Relaxed structures from a DFT study of the gas-phase reaction Ru(C2H5)Cp(CO) + HOSiH2OSiH2OH → RuH(OSiH2OSiH2OH)(C2H5)Cp(CO); second reactant: a molecular model of a pair of neighbouring silanols, surface modeled: silica

They can include metastable forms and fragments. Learned potentials proposed many of the starting structures.

A free molecule (8 C, 16 H, 4 O, 1 Ru and 2 Si atoms, singlet), relaxed in ωB97X-D3(BJ):
31
pbc="F F F"
Ru -0.263 0.718 0.112
C 0.185 1.235 -1.947
H 0.144 2.332 -2.045
H -0.637 0.815 -2.542
C 1.503 0.67 -2.457
H 1.598 -0.391 -2.187
H 2.382 1.211 -2.075
H 1.538 0.74 -3.559
C 1.673 1.833 0.528
H 2.356 2.194 -0.237
C 1.749 0.58 1.188
H 2.475 -0.207 0.986
C 0.671 0.493 2.115
H 0.466 -0.354 2.768
C -0.084 1.713 2.023
H -0.957 1.971 2.62
C 0.533 2.538 1.028
H 0.217 3.538 0.734
C -1.906 1.359 -0.472
O -2.907 1.807 -0.791
H -1.36 -0.164 0.82
O -0.048 -1.132 -0.788
Si -1.341 -2.05 -1.093
H -0.97 -3.131 -2.043
H -2.48 -1.263 -1.644
O -1.885 -2.765 0.299
Si -1.051 -2.999 1.688
H -1.2 -4.399 2.15
H -1.602 -2.083 2.728
O 0.545 -2.684 1.446
H 0.658 -2.123 0.649

The reactants' complex (8 C, 16 H, 4 O, 1 Ru and 2 Si atoms, singlet), relaxed in ωB97X-D3(BJ):
31
pbc="F F F"
Ru -1.134 -0.311 -0.465
C -1.199 1.139 -1.958
H -1.645 2.113 -1.729
H -1.551 0.737 -2.915
C 0.243 0.994 -1.685
H 0.842 0.492 -2.455
H 0.752 1.88 -1.285
H 0.484 0.267 -0.692
C -1.21 -2.196 -1.64
H -0.739 -2.335 -2.613
C -0.613 -2.484 -0.365
H 0.396 -2.863 -0.201
C -1.566 -2.198 0.646
H -1.425 -2.332 1.718
C -2.76 -1.712 0
H -3.683 -1.421 0.499
C -2.544 -1.744 -1.408
H -3.263 -1.444 -2.168
C -1.454 0.988 0.815
O -1.67 1.778 1.63
O 1.128 -0.735 2.177
H 0.371 -0.639 1.57
Si 2.587 -0.587 1.446
H 2.72 -1.517 0.296
H 3.599 -0.869 2.488
O 2.81 0.918 0.833
Si 2.613 2.453 1.372
H 2.852 2.476 2.839
H 3.561 3.31 0.633
O 1.12 3.04 1.024
H 0.379 2.802 1.593
